Relaxed structures: C2/m Ni3Sn4(20-1) on P-3m1 AgScSe2(0001)

2 cells of Ni3Sn4(20-1) on 4 of AgScSe2(0001), with [010] along [2-1-10]; the film is strained by −2.2% and −3.9% in the plane and +2.6% along its normal. The learned potential PET-MAD placed the film on the substrate, for up to three pairs of terminations. DFT then relaxed up to 6 Å on each side of the interface, with the rest of the substrate held and the rest of the film rigid, and the same atoms of each slab alone.

The interface (16 Ag, 18 Ni, 16 Sc, 32 Se and 24 Sn atoms), relaxed in r2SCAN+rVV10:
106
Lattice="-1.9425 3.3646 0 -11.6552 -6.7291 0 0 0 53.76" pbc="T T F"
Ag -5.849 -3.366 7.239
Ag -0.022 -0.001 7.239
Se -11.618 -4.459 8.567
Se -7.803 -4.499 8.57
Se -5.79 -1.094 8.567
Se -1.976 -1.135 8.57
Sc -9.672 -3.333 10.071
Sc -3.844 0.032 10.071
Sc -5.865 -3.381 10.163
Sc -0.037 -0.017 10.163
Se -9.706 -5.601 11.602
Se -3.878 -2.237 11.602
Se -7.77 -2.241 11.673
Se -1.942 1.124 11.673
Ag -9.713 -3.365 13.402
Ag -5.828 -3.365 13.402
Ag -3.885 0 13.402
Ag 0 0 13.402
Se -11.655 -4.486 15.159
Se -7.77 -4.486 15.159
Se -5.828 -1.121 15.159
Se -1.943 -1.122 15.159
Sc -9.713 -3.365 16.697
Sc -5.828 -3.365 16.697
Sc -3.885 0 16.697
Sc 0 0 16.697
Se -9.713 -5.608 18.235
Se -7.77 -2.243 18.235
Se -3.885 -2.243 18.235
Se -1.943 1.122 18.235
Ag -9.713 -3.365 19.993
Ag -5.828 -3.365 19.993
Ag -3.885 0 19.993
Ag 0 0 19.993
Se -11.655 -4.486 21.75
Se -7.77 -4.486 21.75
Se -5.828 -1.121 21.75
Se -1.943 -1.122 21.75
Sc -9.713 -3.365 23.288
Sc -5.828 -3.365 23.288
Sc -3.885 0 23.288
Sc 0 0 23.288
Se -9.713 -5.608 24.826
Se -7.77 -2.243 24.826
Se -3.885 -2.243 24.826
Se -1.943 1.122 24.826
Ag -9.713 -3.365 26.584
Ag -5.828 -3.365 26.584
Ag -3.885 0 26.584
Ag 0 0 26.584
Se -11.646 -4.483 28.313
Se -9.682 -1.106 28.338
Se -3.881 2.243 28.296
Se -5.844 -1.133 28.381
Sc -9.707 -3.364 29.848
Sc -3.867 0.007 29.822
Sc -13.575 -3.353 29.864
Sc -7.771 -0.003 29.934
Se -11.611 -2.221 31.341
Se -7.788 -2.257 31.433
Se -5.82 1.122 31.387
Se -1.951 1.115 31.352
Ag -11.61 -4.464 32.873
Ag -4.116 -0.14 33.087
Sn -8.037 -2.407 34.186
Sn -3.179 2.64 34.364
Ni -10.15 -3.628 34.85
Ni -5.346 1.391 34.844
Ni -7.783 -0.017 35.126
Ni -12.604 -5.045 35.161
Sn -12.255 -2.6 35.475
Ni -9.912 -1.247 35.606
Sn -5.529 -0.958 35.601
Ni -3.17 0.403 35.661
Sn -9.47 -3.234 37.264
Sn -4.623 1.807 37.29
Sn -8.423 -0.387 37.517
Sn -1.601 1.309 37.512
Sn -12.425 -2.699 38.807
Sn -5.627 -1.017 38.787
Ni -7.912 -2.335 39.206
Ni -3.045 2.718 39.197
Ni -10.199 -3.653 39.631
Ni -5.342 1.394 39.631
Ni -12.496 -4.989 40.099
Ni -7.64 0.058 40.099
Sn -9.931 -1.252 40.425
Sn -3.132 0.43 40.425
Sn -7.112 -1.879 41.754
Sn -2.256 3.168 41.754
Sn -10.928 -4.078 42.001
Sn -6.071 0.968 42.001
Sn -10.061 -1.335 43.463
Sn -3.262 0.347 43.463
Ni -12.355 -2.659 43.625
Ni -5.556 -0.977 43.625
Ni -7.814 -2.281 44.127
Ni -2.958 2.765 44.127
Ni -10.15 -3.63 44.566
Ni -5.294 1.417 44.566
Sn -12.406 -4.932 44.987
Sn -7.55 0.115 44.987
Sn -11.618 -2.235 46.351
Sn -4.819 -0.553 46.351
Sn -8.536 -2.702 46.539
Sn -3.68 2.345 46.539

The strained slab of C2/m Ni3Sn4(20-1) alone (18 Ni and 24 Sn atoms), relaxed in r2SCAN+rVV10:
42
Lattice="-1.9425 3.3646 0 -11.6552 -6.7291 0 0 0 25.6" pbc="T T F"
Sn -8.054 -2.418 6.685
Sn -3.198 2.628 6.685
Ni -10.169 -3.639 7.281
Ni -5.313 1.407 7.281
Ni -7.769 -0.011 7.488
Ni -0.97 1.672 7.488
Sn -12.291 -2.621 7.845
Sn -5.492 -0.939 7.847
Ni -9.934 -1.261 8.015
Ni -3.135 0.422 8.015
Sn -9.471 -3.236 9.66
Sn -4.615 1.811 9.66
Sn -8.399 -0.374 9.874
Sn -1.599 1.309 9.874
Sn -12.424 -2.699 11.136
Sn -5.625 -1.017 11.136
Ni -7.907 -2.332 11.571
Ni -3.051 2.715 11.571
Ni -10.201 -3.655 11.994
Ni -5.345 1.392 11.994
Ni -12.499 -4.991 12.463
Ni -7.643 0.056 12.463
Sn -9.934 -1.254 12.788
Sn -3.135 0.428 12.788
Sn -7.115 -1.881 14.117
Sn -2.259 3.166 14.117
Sn -10.93 -4.08 14.364
Sn -6.074 0.966 14.364
Sn -10.063 -1.337 15.826
Sn -3.265 0.345 15.826
Ni -12.358 -2.661 15.988
Ni -5.559 -0.979 15.988
Ni -7.817 -2.283 16.491
Ni -2.961 2.763 16.491
Ni -10.153 -3.632 16.929
Ni -5.297 1.415 16.929
Sn -12.409 -4.934 17.35
Sn -7.553 0.113 17.35
Sn -11.621 -2.237 18.714
Sn -4.822 -0.555 18.714
Sn -8.539 -2.704 18.902
Sn -3.682 2.343 18.902

The interface (16 Ag, 18 Ni, 16 Sc, 32 Se and 24 Sn atoms), relaxed in r2SCAN+rVV10:
106
Lattice="-1.9425 3.3646 0 -11.6552 -6.7291 0 0 0 53.76" pbc="T T F"
Ag -5.849 -3.366 6.955
Ag -0.022 -0.001 6.955
Se -11.618 -4.459 8.283
Se -7.803 -4.499 8.286
Se -5.79 -1.094 8.283
Se -1.976 -1.135 8.286
Sc -9.672 -3.333 9.787
Sc -3.844 0.032 9.787
Sc -5.865 -3.381 9.879
Sc -0.037 -0.017 9.879
Se -9.706 -5.601 11.318
Se -3.878 -2.237 11.318
Se -7.77 -2.241 11.389
Se -1.942 1.124 11.389
Ag -9.713 -3.365 13.118
Ag -5.828 -3.365 13.118
Ag -3.885 0 13.118
Ag 0 0 13.118
Se -11.655 -4.486 14.875
Se -7.77 -4.486 14.875
Se -5.828 -1.121 14.875
Se -1.943 -1.122 14.875
Sc -9.713 -3.365 16.413
Sc -5.828 -3.365 16.413
Sc -3.885 0 16.413
Sc 0 0 16.413
Se -9.713 -5.608 17.951
Se -7.77 -2.243 17.951
Se -3.885 -2.243 17.951
Se -1.943 1.122 17.951
Ag -9.713 -3.365 19.709
Ag -5.828 -3.365 19.709
Ag -3.885 0 19.709
Ag 0 0 19.709
Se -11.655 -4.486 21.466
Se -7.77 -4.486 21.466
Se -5.828 -1.121 21.466
Se -1.943 -1.122 21.466
Sc -9.713 -3.365 23.004
Sc -5.828 -3.365 23.004
Sc -3.885 0 23.004
Sc 0 0 23.004
Se -9.713 -5.608 24.542
Se -7.77 -2.243 24.542
Se -3.885 -2.243 24.542
Se -1.943 1.122 24.542
Ag -9.713 -3.365 26.3
Ag -5.828 -3.365 26.3
Ag -3.885 0 26.3
Ag 0 0 26.3
Se -11.663 -4.47 28.037
Se -7.759 -4.457 28.027
Se -3.879 2.243 28.028
Se -5.825 -1.124 28.062
Sc -9.697 -3.332 29.554
Sc -7.761 0.002 29.585
Sc -3.854 0.018 29.58
Sc -0.013 0.016 29.569
Se -9.72 -5.582 30.996
Se -5.822 1.122 31.039
Se -7.769 -2.21 31.118
Se -1.917 1.129 31.105
Ag -10.004 -4.907 33.436
Ag -5.195 0.325 33.412
Sn -9.1 -2.116 33.64
Sn -2.298 -0.29 33.643
Sn -12.724 -4.127 34.882
Sn -5.933 -2.471 34.879
Ni -8.198 -3.794 35.326
Ni -3.36 1.29 35.338
Ni -5.683 -0.08 35.842
Ni -10.54 -5.117 35.87
Ni -7.91 -1.382 36.254
Ni -1.125 0.338 36.258
Sn -3.44 -1.017 36.542
Sn -10.233 -2.707 36.562
Sn -7.419 -3.333 37.901
Sn -2.578 1.734 37.902
Sn -11.267 -5.535 38.198
Sn -6.406 -0.489 38.184
Sn -10.384 -2.793 39.521
Sn -3.585 -1.111 39.521
Ni -12.679 -4.104 39.844
Ni -5.88 -2.422 39.844
Ni -8.173 -3.761 40.313
Ni -3.316 1.286 40.313
Ni -10.471 -5.097 40.782
Ni -5.614 -0.05 40.782
Sn -7.906 -1.36 41.107
Sn -1.107 0.322 41.107
Sn -11.879 -3.666 42.463
Sn -5.08 -1.983 42.463
Sn -8.9 -4.186 42.67
Sn -4.044 0.86 42.67
Sn -7.979 -1.411 44.105
Sn -1.181 0.272 44.105
Ni -10.338 -2.774 44.29
Ni -3.539 -1.091 44.29
Ni -12.582 -4.068 44.875
Ni -5.783 -2.386 44.875
Ni -8.113 -3.731 45.13
Ni -3.257 1.316 45.13
Sn -10.332 -5.012 45.677
Sn -5.476 0.035 45.677
Sn -9.261 -2.149 46.834
Sn -2.462 -0.467 46.834

The strained slab of C2/m Ni3Sn4(20-1) alone (18 Ni and 24 Sn atoms), relaxed in r2SCAN+rVV10:
42
Lattice="-1.9425 3.3646 0 -11.6552 -6.7291 0 0 0 26.88" pbc="T T F"
Sn -9.198 -2.096 6.883
Sn -2.398 -0.413 6.883
Sn -12.796 -4.173 8.06
Sn -5.998 -2.491 8.06
Ni -8.206 -3.766 8.575
Ni -3.35 1.281 8.575
Ni -10.531 -5.109 8.849
Ni -5.675 -0.062 8.849
Ni -7.912 -1.353 9.414
Ni -1.113 0.329 9.414
Sn -10.262 -2.71 9.648
Sn -3.463 -1.028 9.648
Sn -7.418 -3.311 11.059
Sn -2.562 1.736 11.059
Sn -11.242 -5.515 11.271
Sn -6.386 -0.468 11.271
Sn -10.359 -2.771 12.645
Sn -3.561 -1.088 12.645
Ni -12.654 -4.081 12.968
Ni -5.856 -2.399 12.968
Ni -8.148 -3.739 13.437
Ni -3.292 1.308 13.437
Ni -10.446 -5.074 13.906
Ni -5.59 -0.027 13.906
Sn -7.881 -1.338 14.231
Sn -1.082 0.345 14.231
Sn -11.855 -3.643 15.587
Sn -5.056 -1.961 15.587
Sn -8.876 -4.164 15.794
Sn -4.019 0.883 15.794
Sn -7.955 -1.388 17.229
Sn -1.156 0.294 17.229
Ni -10.314 -2.751 17.414
Ni -3.515 -1.069 17.414
Ni -12.557 -4.046 17.998
Ni -5.758 -2.364 17.998
Ni -8.089 -3.709 18.254
Ni -3.232 1.338 18.254
Sn -10.308 -4.989 18.801
Sn -5.452 0.057 18.801
Sn -9.237 -2.127 19.958
Sn -2.438 -0.444 19.958

The interface (16 Ag, 18 Ni, 16 Sc, 32 Se and 24 Sn atoms), relaxed in r2SCAN+rVV10:
106
Lattice="-1.9425 3.3646 0 -11.6552 -6.7291 0 0 0 53.76" pbc="T T F"
Ag -5.849 -3.366 7.18
Ag -0.022 -0.001 7.18
Se -11.618 -4.459 8.508
Se -7.803 -4.499 8.511
Se -5.79 -1.094 8.508
Se -1.976 -1.135 8.511
Sc -9.672 -3.333 10.012
Sc -3.844 0.032 10.012
Sc -5.865 -3.381 10.104
Sc -0.037 -0.017 10.104
Se -9.706 -5.601 11.543
Se -3.878 -2.237 11.543
Se -7.77 -2.241 11.614
Se -1.942 1.124 11.614
Ag -9.713 -3.365 13.343
Ag -5.828 -3.365 13.343
Ag -3.885 0 13.343
Ag 0 0 13.343
Se -11.655 -4.486 15.1
Se -7.77 -4.486 15.1
Se -5.828 -1.121 15.1
Se -1.943 -1.122 15.1
Sc -9.713 -3.365 16.638
Sc -5.828 -3.365 16.638
Sc -3.885 0 16.638
Sc 0 0 16.638
Se -9.713 -5.608 18.176
Se -7.77 -2.243 18.176
Se -3.885 -2.243 18.176
Se -1.943 1.122 18.176
Ag -9.713 -3.365 19.934
Ag -5.828 -3.365 19.934
Ag -3.885 0 19.934
Ag 0 0 19.934
Se -11.655 -4.486 21.691
Se -7.77 -4.486 21.691
Se -5.828 -1.121 21.691
Se -1.943 -1.122 21.691
Sc -9.713 -3.365 23.229
Sc -5.828 -3.365 23.229
Sc -3.885 0 23.229
Sc 0 0 23.229
Se -9.713 -5.608 24.767
Se -7.77 -2.243 24.767
Se -3.885 -2.243 24.767
Se -1.943 1.122 24.767
Ag -9.713 -3.365 26.525
Ag -5.828 -3.365 26.525
Ag -3.885 0 26.525
Ag 0 0 26.525
Se -7.784 -4.481 28.235
Se -3.889 2.229 28.235
Se -11.662 -4.514 28.29
Se -5.856 -1.112 28.29
Sc -5.89 -3.357 29.831
Sc -9.701 -3.347 29.766
Sc -3.865 0.003 29.766
Sc -1.968 3.308 29.831
Se -9.738 -5.613 31.3
Se -7.817 -2.217 31.323
Se -5.846 1.104 31.3
Se -1.944 1.069 31.322
Ag -9.927 -3.302 33.047
Ag -3.939 -0.215 33.046
Sn -11.436 -5.45 34.367
Sn -6.553 -0.45 34.367
Sn -7.619 -3.314 34.595
Sn -2.794 1.788 34.596
Sn -10.419 -2.688 35.894
Sn -3.652 -0.95 35.894
Ni -8.164 -1.37 36.382
Ni -1.383 0.343 36.382
Ni -10.683 -5.081 36.817
Ni -5.856 0.017 36.817
Ni -8.463 -3.78 37.295
Ni -3.62 1.29 37.295
Sn -12.95 -4.12 37.493
Sn -6.158 -2.426 37.493
Sn -8.976 -1.825 38.945
Sn -2.183 -0.132 38.945
Sn -10.009 -4.657 39.213
Sn -5.156 0.395 39.213
Sn -12.817 -4.041 40.54
Sn -6.018 -2.359 40.54
Ni -10.534 -2.709 40.863
Ni -3.736 -1.027 40.863
Ni -8.228 -1.393 41.332
Ni -1.429 0.289 41.332
Ni -10.778 -5.118 41.8
Ni -5.922 -0.071 41.8
Sn -8.506 -3.792 42.182
Sn -3.65 1.255 42.182
Sn -11.288 -3.168 43.482
Sn -4.489 -1.486 43.482
Sn -7.503 -0.978 43.659
Sn -0.704 0.704 43.659
Ni -12.857 -4.069 45.308
Sn -8.417 -3.751 45.316
Ni -6.058 -2.387 45.308
Sn -3.561 1.296 45.316
Ni -10.667 -2.806 45.889
Ni -3.868 -1.124 45.889
Ni -8.254 -1.413 46.022
Ni -1.456 0.269 46.022
Sn -10.979 -5.227 46.636
Sn -6.122 -0.181 46.636

The strained slab of C2/m Ni3Sn4(20-1) alone (18 Ni and 24 Sn atoms), relaxed in r2SCAN+rVV10:
42
Lattice="-1.9425 3.3646 0 -11.6552 -6.7291 0 0 0 25.6" pbc="T T F"
Sn -11.427 -5.474 6.649
Sn -6.57 -0.428 6.648
Sn -7.753 -3.354 6.822
Sn -2.897 1.693 6.823
Sn -10.47 -2.68 8.215
Sn -3.671 -0.997 8.214
Ni -8.21 -1.375 8.607
Ni -1.411 0.308 8.607
Ni -10.719 -5.066 9.107
Ni -5.862 -0.02 9.107
Ni -8.479 -3.774 9.579
Ni -3.623 1.273 9.579
Sn -12.994 -4.137 9.708
Sn -6.195 -2.455 9.707
Sn -8.989 -1.825 11.218
Sn -2.19 -0.142 11.218
Sn -10.024 -4.661 11.487
Sn -5.168 0.386 11.487
Sn -12.834 -4.05 12.808
Sn -6.035 -2.368 12.808
Ni -10.552 -2.718 13.131
Ni -3.753 -1.036 13.131
Ni -8.245 -1.402 13.6
Ni -1.446 0.28 13.6
Ni -10.796 -5.127 14.069
Ni -5.939 -0.08 14.069
Sn -8.523 -3.801 14.45
Sn -3.667 1.246 14.45
Sn -11.306 -3.177 15.75
Sn -4.507 -1.495 15.75
Sn -7.52 -0.987 15.927
Sn -0.721 0.695 15.927
Ni -12.874 -4.078 17.576
Sn -8.435 -3.76 17.584
Ni -6.075 -2.396 17.576
Sn -3.578 1.287 17.584
Ni -10.684 -2.815 18.157
Ni -3.885 -1.133 18.157
Ni -8.272 -1.422 18.29
Ni -1.473 0.26 18.29
Sn -10.996 -5.236 18.905
Sn -6.139 -0.19 18.905
